Relaxed surfaces of K4PbO4 (P-1)

Miller indices refer to the conventional cell with roughly a = 6.6 Å, b = 6.6 Å, c = 9.9 Å, alpha = 71.5°, beta = 81.0°, gamma = 67.5°. A slab's termination, or an adsorbate's site, needn't be the most stable one. Unless it was free, the lattice is the bulk crystal's, which may come from another functional.

A (101) slab (16 K, 16 O and 4 Pb atoms), relaxed in r2SCAN:
36
Lattice="6.5786 0 0 0.6078 10.8298 0 0 0 25.246" pbc="T T F"
K 3.799 3.833 7.801
K 2.311 10.017 8.229
O 2.491 1.707 8.347
O 2.796 5.983 8.731
K 4.745 0.589 8.943
K 6.837 5.621 8.897
O 5.97 3.13 9.126
O 4.302 9.084 9.508
Pb 1.088 2.124 9.819
Pb 3.637 7.208 10.16
O 0.381 0.207 10.318
O 5.361 6.318 10.957
K 6.544 8.781 11.115
K 4.394 3.837 11.203
O 1.92 2.863 11.573
O 2.355 7.533 11.791
K 3.25 10.25 11.761
K 0.807 5.246 12.302
K 6.401 1.09 12.944
K 4.566 6.916 13.485
O 5.461 9.633 13.456
O 5.288 3.473 13.673
K 2.814 2.499 14.043
K 1.272 8.385 14.131
O 1.848 0.018 14.29
O 6.827 6.129 14.928
Pb 4.179 9.958 15.086
Pb 6.121 4.212 15.427
O 3.514 8.082 15.738
O 1.239 3.206 16.12
K 0.372 0.715 16.349
K 2.464 5.747 16.303
O 4.412 0.353 16.516
O 4.718 4.629 16.899
K 5.505 7.149 17.017
K 3.409 2.503 17.445

A (10-1) slab (24 K, 24 O and 6 Pb atoms), relaxed in r2SCAN:
54
Lattice="6.5786 0 0 -0.9423 11.5214 0 0 0 29.6937" pbc="T T F"
K 0.319 7.545 8.008
K 1.524 2.294 8.084
O 1.253 4.93 8.142
O -0.519 10.076 8.521
K 5.323 0.447 8.829
K 3.324 6.209 9.118
O 2.312 8.63 9.504
O 2.928 0.708 9.669
Pb 1.119 10.329 9.752
O 6.233 2.733 10.037
Pb 0.391 4.698 10.018
O 5.656 6.275 10.401
K 4.729 8.813 10.674
K 3.717 2.845 10.998
O 2.042 4.98 11.291
O 0.355 10.181 11.701
K 1.345 7.601 11.848
K 0.799 1.289 12.018
K 4.193 5.816 12.733
K 2.672 10.995 12.952
O 3.699 8.449 13.083
O 2.923 2.098 13.429
K 1.366 4.261 13.75
K -0.687 9.8 14.036
O 5.856 0.775 14.272
O 5.433 4.271 14.567
Pb 4.583 2.383 14.663
Pb 2.959 8.272 15.031
O 2.11 6.383 15.127
O 1.687 9.88 15.422
K 1.651 0.855 15.658
K -0.402 6.393 15.944
O 4.619 8.557 16.265
O 3.844 2.206 16.611
K 3.929 11.181 16.742
K 3.35 4.839 16.96
K 0.165 9.365 17.676
K 6.198 3.054 17.846
O 0.609 0.474 17.993
O 5.501 5.675 18.403
K 3.826 7.81 18.695
K 2.813 1.842 19.019
O 1.887 4.38 19.293
Pb 0.573 5.957 19.676
O 1.309 7.922 19.657
Pb 6.424 0.326 19.942
O 4.615 9.947 20.024
O 5.231 2.025 20.189
K 4.219 4.446 20.576
K 2.22 10.208 20.864
O 1.483 0.579 21.173
O -0.289 5.725 21.552
K -0.56 8.361 21.61
K 0.645 3.11 21.686

A (110) slab (16 K, 16 O and 4 Pb atoms), relaxed in r2SCAN with the first 16 atoms held:
36
Lattice="7.3194 0 0 1.2056 9.8108 0 0 0 25.9546" pbc="T T F"
K 0.355 1.022 11.236
O 3.396 8.817 11.29
O 6.784 9.05 11.366
O 3.461 2.065 11.459
K 1.398 7.233 11.862
K 5.112 6.804 12.013
O 7.108 4.922 12.114
K 5.395 3.064 12.956
K 1.897 3.515 12.998
O 7.504 1.657 13.84
K 3.386 9.585 13.941
K 7.1 9.156 14.093
O 3.831 4.513 14.495
O 1.714 7.339 14.589
K 6.938 5.556 14.719
O 5.102 7.572 14.665
K 5.6 2.045 8.03
O 4.047 0.097 8.62
K 6.878 7.856 8.8
K 3.438 7.438 8.933
O 7.513 2.875 9.401
O 5.238 5.604 9.388
O 1.339 6.012 9.434
K 2.873 3.768 9.468
Pb 7.055 4.785 10.026
Pb 3.825 0.185 10.692
Pb 3.467 6.393 15.263
Pb 0.238 1.793 15.929
O 5.953 0.566 16.521
K 4.42 2.81 16.486
O 2.055 0.975 16.566
O 7.099 3.703 16.553
K 5.06 8.951 17.022
K 1.62 8.533 17.154
O 3.246 6.482 17.334
K 1.693 4.533 17.925
